Relaxed point defects in MgSn3Ag2Se2S6 (R-3m)

Each is one defect in a periodic cell, named by the atoms that it adds and removes. Nearby atoms may have rearranged, and its site needn't be the most stable one. Unless it was free, the lattice is the bulk crystal's, which may come from another functional.

One Ag vacancy (Ag9Mg5S30Se10Sn15, net moment 1 μB), relaxed in r2SCAN:
69
Lattice="7.7151 -4.4543 6.2172 3.8576 2.2272 -12.4344 15.4302 13.3629 -18.6516" pbc="T T T"
Sn 19.29 13.39 -27.962
Mg 19.29 11.151 -24.868
S 19.299 13.205 -23.268
S 13.324 10.126 -23.193
S 17.546 10.127 -23.219
S 21.034 10.119 -23.218
S 25.252 10.122 -23.214
Sn 19.286 8.912 -21.756
Sn 17.406 12.276 -21.821
Sn 21.187 12.266 -21.812
S 15.489 11.404 -20.316
Se 19.293 11.148 -20.174
Ag 23.141 8.941 -20.035
Ag 15.428 8.957 -20.007
Ag 19.317 11.14 -17.296
Se 23.149 8.921 -17.161
Se 15.416 8.915 -17.138
S 13.245 5.664 -16.99
S 17.527 5.676 -16.979
S 11.511 8.647 -16.977
S 19.298 8.696 -16.98
S 9.641 5.601 -16.885
Sn 11.511 4.449 -15.527
Ag 7.713 4.458 -15.54
Sn 13.478 7.797 -15.537
Sn 17.357 7.798 -15.537
Sn 21.237 7.799 -15.539
S 15.416 6.901 -14.095
S 13.675 9.925 -14.1
S 17.187 9.921 -14.096
S 21.47 9.934 -14.086
Se 11.565 6.676 -13.915
Se 19.299 6.681 -13.938
Ag 15.397 4.456 -13.781
Mg 3.876 2.232 -12.409
Mg 11.57 2.231 -12.43
Ag 19.287 6.64 -11.069
Ag 11.574 6.656 -11.042
Se 15.422 4.449 -10.903
Se 7.716 4.452 -10.935
S 5.619 1.225 -10.781
S 9.873 1.218 -10.778
S 11.603 4.207 -10.764
S 13.472 1.174 -10.7
Sn 11.63 0.012 -9.332
Sn 5.785 3.344 -9.321
Sn 13.527 3.331 -9.265
Sn 17.308 3.321 -9.255
Sn 9.631 3.357 -9.328
Sn 7.71 6.661 -9.331
S 7.712 2.438 -7.864
S 9.463 5.475 -7.862
S 13.681 5.478 -7.858
S 17.169 5.471 -7.857
S 15.415 2.392 -7.809
Se 3.853 2.237 -7.707
Se 11.559 2.232 -7.71
Ag 7.752 -0.016 -7.582
Mg 15.425 4.445 -6.208
Mg 7.693 4.456 -6.233
Ag 11.532 2.25 -4.843
Se 7.725 0.003 -4.715
S 11.572 -0.204 -4.561
Sn 9.653 -1.123 -3.097
S 1.928 1.088 -1.758
S 7.681 -1.974 -1.661
S 5.811 1.06 -1.726
S 9.411 1.016 -1.647
S 13.666 1.009 -1.643
